Relaxed structures from a DFT study of these cases:
- tetrakis(dimethylamido)hafnium adsorbed on a full inhibitor layer of benzotriazole (bound by benzotriazole + OH* → C6H4N3* + H2O; 2.1 per nm²) on amorphous SiO2 with 4.1 OH per nm²
- the reaction O-H* + Hf(NMe2)4 → O-Hf(NMe2)3* + HNMe2 (Hf(NMe2)4 = tetrakis(dimethylamido)hafnium) at a full inhibitor layer of benzotriazole (bound by benzotriazole + OH* → C6H4N3* + H2O; 2.1 per nm²) on amorphous SiO2 with 4.1 OH per nm²
- the reaction [C6H4N3]* + Hf(NMe2)4 → NMe2* + [C6H4N3]Hf(NMe2)3 (Hf(NMe2)4 = tetrakis(dimethylamido)hafnium) at a full inhibitor layer of benzotriazole (bound by benzotriazole + OH* → C6H4N3* + H2O; 2.1 per nm²) on amorphous SiO2 with 4.1 OH per nm²
- tetrakis(dimethylamido)hafnium adsorbed on a full inhibitor layer of benzotriazole (bound by benzotriazole + OH* → C6H4N3* + H2O; 2.1 per nm²), less one molecule per cell, on amorphous SiO2 with 4.1 OH per nm²
- the reaction [C6H4N3]* + Hf(NMe2)4 → NMe2* + [C6H4N3]Hf(NMe2)3 (Hf(NMe2)4 = tetrakis(dimethylamido)hafnium) at a full inhibitor layer of benzotriazole (bound by benzotriazole + OH* → C6H4N3* + H2O; 2.1 per nm²), less one molecule per cell, on amorphous SiO2 with 4.1 OH per nm²
- the reaction O-H* + Hf(NMe2)4 → O-Hf(NMe2)3* + HNMe2 (Hf(NMe2)4 = tetrakis(dimethylamido)hafnium) at a full inhibitor layer of benzotriazole (bound by benzotriazole + OH* → C6H4N3* + H2O; 2.1 per nm²), less one molecule per cell, on amorphous SiO2 with 4.1 OH per nm²

They can include metastable forms and reference structures, such as a clean host or a free molecule. Learned potentials proposed many of the starting structures, and made any amorphous part.

A molecule (C12H22HfN6), relaxed in r2SCAN+rVV10:
41
C12H22HfN6
C 4.685 -1.792 -0.886
C 5.238 -0.668 -1.541
C 4.496 0.467 -1.786
C 3.164 0.462 -1.357
N 2.199 1.424 -1.456
N 1.142 0.911 -0.904
N 1.327 -0.352 -0.427
C 2.613 -0.666 -0.702
C 3.375 -1.815 -0.457
H 5.313 -2.658 -0.719
H 6.274 -0.708 -1.856
H 4.916 1.329 -2.287
H 2.954 -2.677 0.044
Hf -0.753 0.218 0.108
C -1.806 -1.763 -1.772
N -2.075 -0.433 -1.254
C -3.246 0.17 -1.85
H -1.626 -1.751 -2.856
H -0.915 -2.194 -1.299
H -2.642 -2.449 -1.578
H -3.408 1.164 -1.435
H -4.146 -0.432 -1.659
H -3.14 0.263 -2.94
C -0.145 -0.636 2.86
N -1.057 -0.897 1.764
C -1.981 -1.967 2.061
H 0.546 0.179 2.608
H 0.466 -1.516 3.108
H -0.68 -0.333 3.771
H -2.646 -2.139 1.213
H -1.457 -2.907 2.285
H -2.604 -1.727 2.935
C -1.109 3.236 -0.114
N -1.382 2.054 0.686
C -2.056 2.405 1.92
H -0.586 2.976 -1.036
H -2.04 3.752 -0.387
H -0.482 3.957 0.432
H -1.456 3.1 2.525
H -3.018 2.9 1.72
H -2.254 1.513 2.515
